Relaxed point defects in Sc5SbTe5 (C2/m)

Each is one defect in a periodic cell, named by the atoms that it adds and removes. Nearby atoms may have rearranged, and its site needn't be the most stable one. Unless it was free, the lattice is the bulk crystal's, which may come from another functional.

One interstitial H atom (HSb3Sc15Te15), relaxed in r2SCAN+rVV10 with the lattice free:
34
Lattice="-2.5712 0.0051 7.7606 6.5416 8.7746 0.042 -0.0366 17.5761 -0.0006" pbc="T T T"
Sb 0.077 8.771 0.014
Sc 6.498 8.769 0.091
Te 3.796 8.763 1.229
Sc 3.971 11.676 1.324
Te 3.902 14.626 1.322
Sc 3.952 17.561 1.251
Te 3.867 20.497 1.291
Sc 3.964 23.436 1.323
Sc 1.249 2.878 2.573
Te 1.329 5.796 2.59
Te 1.305 11.673 2.603
Sc 1.244 14.615 2.575
Te 1.277 17.544 2.622
Sc 1.139 8.681 2.858
Te 5.009 17.864 3.837
Te 5.246 11.741 3.902
Te 5.23 23.362 3.906
H 0.603 7.908 4.497
Te 2.956 8.817 5.166
Sc 2.676 11.699 5.207
Te 2.664 14.645 5.153
Te 2.608 20.517 5.17
Sc 2.665 23.461 5.207
Sc 2.617 17.581 5.281
Sc 0.103 8.699 6.143
Sc -0.007 2.904 6.433
Sc -0.009 14.611 6.438
Te 0.048 5.812 6.467
Te 0.04 11.684 6.46
Te -0.024 17.549 6.45
Sb -2.586 14.632 7.744
Sb 3.963 11.709 7.788
Sc 3.948 14.644 7.783
Sc 3.937 20.474 7.784

One interstitial He atom (HeSb6Sc30Te30), relaxed in r2SCAN+rVV10 with the lattice free:
67
Lattice="-13.0222 0 -0.0063 9.1099 -8.7827 -7.8104 -9.1099 -8.7827 7.8104" pbc="T T T"
Sc 0.015 -8.794 -6.476
Te 6.482 -8.794 -6.485
Te 3.871 -11.72 -5.187
Te -2.652 -8.794 -5.184
Sc 3.836 -8.794 -5.22
Te 3.871 -5.869 -5.187
Te -5.229 -11.725 -3.908
Te 1.282 -8.794 -3.905
Te -5.229 -5.864 -3.908
Sc -1.27 -14.647 -2.592
Sc -7.78 -11.722 -2.593
Te -1.308 -11.72 -2.623
Te -7.807 -8.794 -2.633
Sc -1.272 -8.794 -2.591
Sc -7.78 -5.867 -2.593
Te -1.308 -5.869 -2.623
Sc -1.27 -2.942 -2.592
Sc -10.475 -14.648 -1.326
Te -3.919 -14.649 -1.324
Te -10.426 -11.721 -1.322
Sc -3.965 -11.722 -1.318
Sc -10.474 -8.794 -1.34
Te -3.918 -8.794 -1.326
Te -10.426 -5.868 -1.322
Sc -3.965 -5.867 -1.318
Sc -10.475 -2.941 -1.326
Te -3.919 -2.94 -1.324
Sb -0.017 -14.65 0
Sc -6.529 -14.65 -0.001
Sb -6.529 -11.721 0
Sc -0.017 -11.722 0.001
Sc -6.529 -8.794 -0.003
Sb -0.009 -8.794 -0.004
Sb -6.529 -5.867 0
Sc -0.017 -5.867 0.001
Sc -6.529 -2.939 -0.001
Sb -0.017 -2.939 0
Sb -6.537 -0.012 0.004
Sc -0.017 -0.012 0.003
Te -9.142 -14.651 1.316
Sc -2.581 -14.65 1.318
Sc -9.094 -11.724 1.32
Te -2.627 -11.723 1.324
Te -9.153 -8.794 1.29
Sc -2.565 -8.794 1.309
Sc -9.094 -5.865 1.32
Te -2.627 -5.866 1.324
Te -9.142 -2.938 1.316
Sc -2.581 -2.939 1.318
Sc -11.788 -14.65 2.587
Te -11.756 -11.722 2.622
Sc -5.276 -11.724 2.592
Sc -11.788 -8.794 2.586
Te -5.206 -8.794 2.607
Te -11.756 -5.867 2.622
Sc -5.276 -5.865 2.592
Sc -11.788 -2.939 2.587
Te -7.828 -11.816 3.905
Te -14.339 -8.794 3.902
He -7.828 -8.794 3.905
Te -7.828 -5.773 3.905
Te -16.922 -11.722 5.182
Sc -16.89 -8.794 5.218
Te -10.449 -8.794 5.204
Te -16.922 -5.867 5.182
Te -19.525 -8.794 6.514
Sc -13.091 -8.794 6.501

One interstitial O atom (OSb6Sc30Te30), relaxed in r2SCAN+rVV10 with the lattice free:
67
Lattice="-13.0209 -0.0038 0.0021 9.1114 -8.8028 -7.8194 -9.1166 -8.8031 7.8138" pbc="T T T"
Sc 0.088 -8.814 -6.537
Te 6.483 -8.989 -6.15
Te -2.608 -8.816 -5.281
Sc 3.795 -8.822 -5.198
Sc -2.643 -5.894 -5.111
Te -5.242 -5.874 -3.968
Te -5.229 -11.741 -3.906
Te 1.261 -8.807 -3.907
Te -1.303 -11.818 -2.623
Sc -7.783 -11.74 -2.597
Sc -1.31 -8.873 -2.625
Te -7.826 -8.808 -2.598
Sc -7.756 -5.88 -2.603
Te -1.264 -5.927 -2.578
Sc -1.26 -3.026 -2.578
Sc -1.377 -14.965 -2.29
Te -4.176 -14.524 -1.544
Sc -10.398 -14.693 -1.378
Sc -3.965 -5.823 -1.362
Te -10.41 -11.734 -1.327
Sc -3.946 -11.68 -1.32
Sc -10.47 -8.809 -1.324
Te -3.91 -8.77 -1.296
Te -10.415 -5.876 -1.314
Sc -10.458 -2.947 -1.32
Te -3.896 -2.876 -1.323
O -1.97 -16.194 -0.667
Sc -0.315 -17.378 -0.11
Sc -6.552 -14.687 0.016
Sb -6.522 -11.735 -0.003
Sc -0.012 -11.628 -0.014
Sc -6.524 -8.806 0.009
Sb -0.033 -8.745 -0.031
Sb -6.517 -5.873 -0.005
Sc -6.509 -2.94 0.005
Sb -0.01 -2.859 0.007
Sb -12.795 -14.479 0.088
Sc -13.011 -5.819 0.064
Sc -2.517 -14.941 0.941
Te -9.123 -14.687 1.323
Sc -9.068 -11.751 1.312
Te -2.613 -11.822 1.3
Te -9.136 -8.818 1.287
Sc -9.079 -5.883 1.33
Te -2.65 -5.922 1.314
Sc -2.588 -3.022 1.311
Te -9.124 -2.945 1.319
Sc -2.551 -8.868 1.373
Te -5.104 -14.701 2.542
Sc -11.814 -8.81 2.549
Te -11.724 -11.752 2.617
Sc -5.257 -11.763 2.583
Te -5.233 -8.833 2.636
Sc -5.322 -5.893 2.617
Te -5.257 -2.971 2.637
Sc -11.786 -2.946 2.604
Te -11.701 -5.88 2.684
Te -7.794 -11.865 3.894
Te -7.886 -5.878 3.943
Te -14.292 -8.838 3.976
Te -10.172 -9.001 4.895
Te -16.921 -11.747 5.193
Sc -16.881 -8.812 5.23
Te -16.899 -5.877 5.164
Te -19.56 -8.815 6.525
Sc -12.677 -8.619 6.61
Sb -15.526 -8.812 7.773

One interstitial N atom (NSb6Sc30Te30), relaxed in r2SCAN+rVV10 with the lattice free:
67
Lattice="-13.0206 -0.0148 0.009 9.108 -8.7694 -7.8258 -9.128 -8.8374 7.8792" pbc="T T T"
Te 6.549 -8.761 -6.567
Sc 0.062 -8.742 -6.516
Te -2.628 -8.753 -5.266
Sc 3.877 -8.751 -5.272
Te 3.71 -11.678 -5.125
Sc -2.549 -11.654 -4.98
Te -5.219 -11.705 -3.864
Te 1.313 -8.709 -3.937
Te -5.199 -5.818 -3.925
Sc -1.261 -14.561 -2.571
Sc -7.773 -11.696 -2.582
Te -7.8 -8.757 -2.64
Sc -1.246 -8.727 -2.644
Sc -7.748 -5.828 -2.615
Te -1.304 -5.78 -2.629
Te -1.217 -11.667 -2.509
Sc -1.019 -2.756 -2.433
Sc -10.463 -14.576 -1.303
Te -3.9 -14.639 -1.295
Te -10.43 -11.682 -1.34
Sc -3.938 -11.712 -1.285
Te -3.897 -8.773 -1.338
Sc -10.459 -8.742 -1.327
Te -10.414 -5.801 -1.316
Sc -3.962 -5.835 -1.314
Te -3.839 -2.907 -1.307
Sc -10.736 -2.788 -1.338
N 0.385 -2.006 -1.159
Sc 0.069 -0.225 -0.198
Sb -0.001 -14.739 0.022
Sc -6.509 -14.643 0.014
Sb -6.508 -11.703 0.006
Sb -0.022 -8.903 -0.039
Sc -6.509 -8.762 -0.011
Sc -0.007 -6.093 -0.043
Sb -6.522 -5.832 -0.004
Sc -6.486 -2.889 -0.013
Sc -12.974 -11.801 0.094
Sb -13.17 -3.29 0.466
Te -9.185 -2.898 1.237
Te -9.122 -14.64 1.333
Sc -9.102 -11.713 1.268
Te -9.117 -8.776 1.312
Sc -2.584 -8.792 1.319
Te -2.629 -5.866 1.329
Sc -9.085 -5.833 1.327
Sc -2.573 -14.645 1.354
Te -2.581 -11.726 1.36
Sc -2.8 -2.906 1.465
Sc -11.788 -8.798 2.521
Te -5.224 -14.659 2.649
Sc -11.767 -14.647 2.622
Sc -5.214 -11.721 2.576
Te -5.237 -8.791 2.63
Te -11.735 -5.86 2.639
Sc -5.264 -5.853 2.597
Te -11.68 -11.725 2.725
Te -7.788 -11.822 3.811
Te -14.304 -8.809 3.907
Te -7.822 -5.857 3.919
Te -10.477 -8.694 5.127
Sc -16.814 -8.805 5.21
Te -16.909 -5.86 5.209
Te -17.037 -11.729 5.284
Sc -13.078 -8.814 6.525
Te -19.413 -8.706 6.512
Sb -15.624 -8.801 7.844

One interstitial Cl atom (ClSb6Sc30Te30), relaxed in r2SCAN+rVV10 with the lattice free:
67
Lattice="-13.0552 0.0001 0.0006 9.1372 -8.7923 -7.8344 -9.1371 -8.7922 7.8345" pbc="T T T"
Sc 0.036 -8.775 -6.471
Te 6.525 -8.751 -6.524
Te 3.9 -11.673 -5.204
Te -2.641 -8.755 -5.201
Sc 3.869 -8.76 -5.242
Te -5.221 -11.674 -3.923
Te 1.306 -8.706 -3.924
Te -5.221 -5.811 -3.923
Te 1.306 -4.473 -3.924
Sc -1.256 -14.582 -2.607
Sc -7.797 -11.681 -2.566
Te -1.287 -11.672 -2.643
Te -7.801 -8.755 -2.646
Sc -1.257 -8.76 -2.605
Sc -7.774 -5.83 -2.599
Te -1.462 -5.839 -2.549
Sc -10.66 -2.871 -1.695
Sc -10.473 -14.586 -1.413
Sc -10.479 -8.775 -1.377
Te -3.902 -14.614 -1.333
Sc -3.953 -11.68 -1.314
Te -3.913 -8.751 -1.324
Sc -4.053 -5.804 -1.279
Te -3.865 -2.889 -1.336
Te -10.37 -5.86 -1.19
Te -10.35 -11.678 -1.15
Sb -0.008 -2.892 -0.058
Sb -6.553 -17.547 0.006
Sc 0.01 -17.538 -0.012
Sb -13.003 -14.607 -0.034
Sc -6.527 -14.626 -0.023
Sc -13.049 -11.679 0.013
Sb -6.517 -11.685 0.045
Sb -13.027 -8.755 -0.019
Sc -6.534 -8.746 -0.001
Sc -13.053 -5.833 0.01
Sb -6.577 -5.815 0.021
Sc -6.531 -2.887 -0.025
Te -9.23 -2.886 1.137
Te -9.21 -14.652 1.178
Te -9.187 -8.723 1.239
Sc -2.472 -14.597 1.266
Te -2.66 -11.681 1.323
Sc -2.513 -8.772 1.289
Te -2.622 -5.821 1.32
Sc -2.571 -2.887 1.301
Sc -9.107 -5.794 1.401
Sc -8.92 -11.663 1.683
Te -5.063 -14.631 2.536
Sc -11.805 -14.622 2.587
Sc -11.796 -8.748 2.593
Te -5.13 -8.721 2.572
Te -11.792 -5.814 2.646
Sc -5.268 -5.79 2.594
Sc -11.783 -2.888 2.554
Te -11.708 -11.682 2.664
Sc -5.689 -11.642 2.822
Cl -7.831 -10.234 3.91
Te -14.358 -8.764 3.911
Te -7.831 -5.827 3.911
Sc -9.972 -11.642 4.999
Te -17.009 -11.682 5.158
Sc -16.92 -8.748 5.229
Te -10.532 -8.721 5.249
Te -16.924 -5.814 5.176
Sc -13.149 -8.772 6.532
Te -19.53 -8.723 6.582
